Relaxed structures from a DFT study of H2 adsorbed on Rh(211)

They can include metastable forms and reference structures, such as a clean host or a free molecule. Learned potentials proposed many of the starting structures, and made any amorphous part.

A slab (H2Rh72), relaxed in rev-vdW-DF2 with the first 36 atoms held:
74
Lattice="10.4379 0 0 -2.0876 10.227 0 0 0 22.5" pbc="T T F"
Rh 9.394 0.852 6
Rh 7.307 2.557 6
Rh 5.219 4.261 6
Rh 3.131 5.966 6
Rh 1.044 7.67 6
Rh -1.044 9.375 6
Rh 3.479 0 6.778
Rh 1.392 1.704 6.778
Rh -0.696 3.409 6.778
Rh 7.654 5.114 6.778
Rh 5.567 6.818 6.778
Rh 3.479 8.523 6.778
Rh 5.915 0.852 7.556
Rh 3.827 2.557 7.556
Rh 1.74 4.261 7.556
Rh -0.348 5.966 7.556
Rh 8.002 7.67 7.556
Rh 5.915 9.375 7.556
Rh 0 0 8.334
Rh 8.35 1.704 8.334
Rh 6.263 3.409 8.334
Rh 4.175 5.114 8.334
Rh 2.088 6.818 8.334
Rh 0 8.523 8.334
Rh 2.436 0.852 9.112
Rh 0.348 2.557 9.112
Rh 8.698 4.261 9.112
Rh 6.611 5.966 9.112
Rh 4.523 7.67 9.112
Rh 2.436 9.375 9.112
Rh 6.959 0 9.89
Rh 4.871 1.704 9.89
Rh 2.783 3.409 9.89
Rh 0.696 5.114 9.89
Rh -1.392 6.818 9.89
Rh 6.959 8.523 9.89
Rh 9.382 0.837 10.655
Rh 7.295 2.54 10.661
Rh 5.205 4.246 10.661
Rh 3.119 5.951 10.655
Rh 1.032 7.657 10.657
Rh -1.054 9.361 10.657
Rh 1.376 1.678 11.398
Rh 9.725 3.384 11.395
Rh 7.636 5.091 11.393
Rh 5.546 6.796 11.395
Rh 3.456 8.502 11.398
Rh 1.373 10.204 11.399
Rh 5.903 0.856 12.191
Rh 3.834 2.545 12.192
Rh 1.748 4.252 12.185
Rh -0.35 5.964 12.176
Rh 8.002 7.668 12.176
Rh 5.905 9.38 12.185
Rh 8.347 1.707 13.039
Rh 6.264 3.411 13.034
Rh 4.178 5.11 13.039
Rh 2.086 6.814 13.039
Rh -0.001 8.521 13.043
Rh 8.347 10.225 13.039
Rh 2.418 0.844 13.694
Rh 0.336 2.546 13.693
Rh 8.691 4.254 13.692
Rh 6.606 5.957 13.692
Rh 4.515 7.656 13.693
Rh 2.431 9.356 13.695
Rh 2.732 3.374 14.418
Rh 0.657 5.071 14.41
Rh 9.011 6.774 14.416
Rh 6.925 8.476 14.41
Rh 4.848 10.169 14.418
Rh 4.845 1.673 14.487
H 5.232 1.415 16.13
H 4.525 1.994 16.134

A slab (H2Rh72), relaxed in rev-vdW-DF2 with the first 36 atoms held:
74
Lattice="10.4379 0 0 -2.0876 10.227 0 0 0 22.5" pbc="T T F"
Rh 9.394 0.852 6
Rh 7.307 2.557 6
Rh 5.219 4.261 6
Rh 3.131 5.966 6
Rh 1.044 7.67 6
Rh -1.044 9.375 6
Rh 3.479 0 6.778
Rh 1.392 1.704 6.778
Rh -0.696 3.409 6.778
Rh 7.654 5.114 6.778
Rh 5.567 6.818 6.778
Rh 3.479 8.523 6.778
Rh 5.915 0.852 7.556
Rh 3.827 2.557 7.556
Rh 1.74 4.261 7.556
Rh -0.348 5.966 7.556
Rh 8.002 7.67 7.556
Rh 5.915 9.375 7.556
Rh 0 0 8.334
Rh 8.35 1.704 8.334
Rh 6.263 3.409 8.334
Rh 4.175 5.114 8.334
Rh 2.088 6.818 8.334
Rh 0 8.523 8.334
Rh 2.436 0.852 9.112
Rh 0.348 2.557 9.112
Rh 8.698 4.261 9.112
Rh 6.611 5.966 9.112
Rh 4.523 7.67 9.112
Rh 2.436 9.375 9.112
Rh 6.959 0 9.89
Rh 4.871 1.704 9.89
Rh 2.783 3.409 9.89
Rh 0.696 5.114 9.89
Rh -1.392 6.818 9.89
Rh 6.959 8.523 9.89
Rh 9.382 0.839 10.657
Rh 7.296 2.543 10.657
Rh 5.207 4.246 10.655
Rh 3.119 5.949 10.661
Rh 1.031 7.655 10.66
Rh -1.056 9.36 10.655
Rh 1.369 1.684 11.398
Rh 9.724 3.386 11.399
Rh 7.639 5.087 11.398
Rh 5.55 6.793 11.395
Rh 3.461 8.5 11.393
Rh 1.371 10.206 11.395
Rh 5.914 0.85 12.176
Rh 3.817 2.563 12.185
Rh 1.727 4.266 12.193
Rh -0.343 5.956 12.19
Rh 8.01 7.662 12.184
Rh 5.913 9.374 12.176
Rh 8.35 1.704 13.043
Rh 6.26 3.407 13.04
Rh 4.172 5.116 13.038
Rh 2.09 6.821 13.033
Rh 0.004 8.52 13.038
Rh 8.349 10.223 13.039
Rh 2.428 0.838 13.692
Rh 0.343 2.538 13.695
Rh 8.682 4.253 13.695
Rh 6.599 5.955 13.693
Rh 4.516 7.664 13.692
Rh 2.431 9.366 13.692
Rh 4.838 1.658 14.41
Rh 2.761 3.351 14.418
Rh 8.995 6.783 14.417
Rh 6.92 8.48 14.41
Rh 4.836 10.184 14.416
Rh 0.673 5.082 14.487
H 1.045 4.85 16.138
H 0.339 5.428 16.127

A slab (H2Rh72), relaxed in rev-vdW-DF2 with the first 36 atoms held:
74
Lattice="10.4379 0 0 -2.0876 10.227 0 0 0 22.5" pbc="T T F"
Rh 9.394 0.852 6
Rh 7.307 2.557 6
Rh 5.219 4.261 6
Rh 3.131 5.966 6
Rh 1.044 7.67 6
Rh -1.044 9.375 6
Rh 3.479 0 6.778
Rh 1.392 1.704 6.778
Rh -0.696 3.409 6.778
Rh 7.654 5.114 6.778
Rh 5.567 6.818 6.778
Rh 3.479 8.523 6.778
Rh 5.915 0.852 7.556
Rh 3.827 2.557 7.556
Rh 1.74 4.261 7.556
Rh -0.348 5.966 7.556
Rh 8.002 7.67 7.556
Rh 5.915 9.375 7.556
Rh 0 0 8.334
Rh 8.35 1.704 8.334
Rh 6.263 3.409 8.334
Rh 4.175 5.114 8.334
Rh 2.088 6.818 8.334
Rh 0 8.523 8.334
Rh 2.436 0.852 9.112
Rh 0.348 2.557 9.112
Rh 8.698 4.261 9.112
Rh 6.611 5.966 9.112
Rh 4.523 7.67 9.112
Rh 2.436 9.375 9.112
Rh 6.959 0 9.89
Rh 4.871 1.704 9.89
Rh 2.783 3.409 9.89
Rh 0.696 5.114 9.89
Rh -1.392 6.818 9.89
Rh 6.959 8.523 9.89
Rh 9.382 0.837 10.655
Rh 7.295 2.544 10.657
Rh 5.208 4.247 10.657
Rh 3.119 5.951 10.655
Rh 1.032 7.654 10.66
Rh -1.057 9.36 10.661
Rh 1.371 1.683 11.395
Rh 9.719 3.389 11.398
Rh 7.636 5.091 11.399
Rh 5.552 6.792 11.398
Rh 3.462 8.498 11.395
Rh 1.374 10.205 11.393
Rh 5.913 0.851 12.177
Rh 3.827 2.555 12.176
Rh 1.73 4.267 12.185
Rh -0.359 5.97 12.19
Rh 8.009 7.659 12.192
Rh 5.923 9.366 12.185
Rh 8.35 1.701 13.039
Rh 6.262 3.408 13.043
Rh 4.172 5.112 13.039
Rh 2.084 6.821 13.038
Rh 0.002 8.525 13.033
Rh -2.084 10.224 13.038
Rh 2.431 0.844 13.692
Rh 0.34 2.542 13.693
Rh 8.694 4.243 13.696
Rh 6.593 5.957 13.696
Rh 4.51 7.66 13.693
Rh 2.429 9.368 13.692
Rh 4.835 1.661 14.417
Rh 2.75 3.363 14.41
Rh 0.673 5.057 14.418
Rh 6.907 8.488 14.418
Rh 4.833 10.185 14.41
Rh 9.02 6.788 14.489
H -1.026 6.525 16.129
H 8.712 7.112 16.136
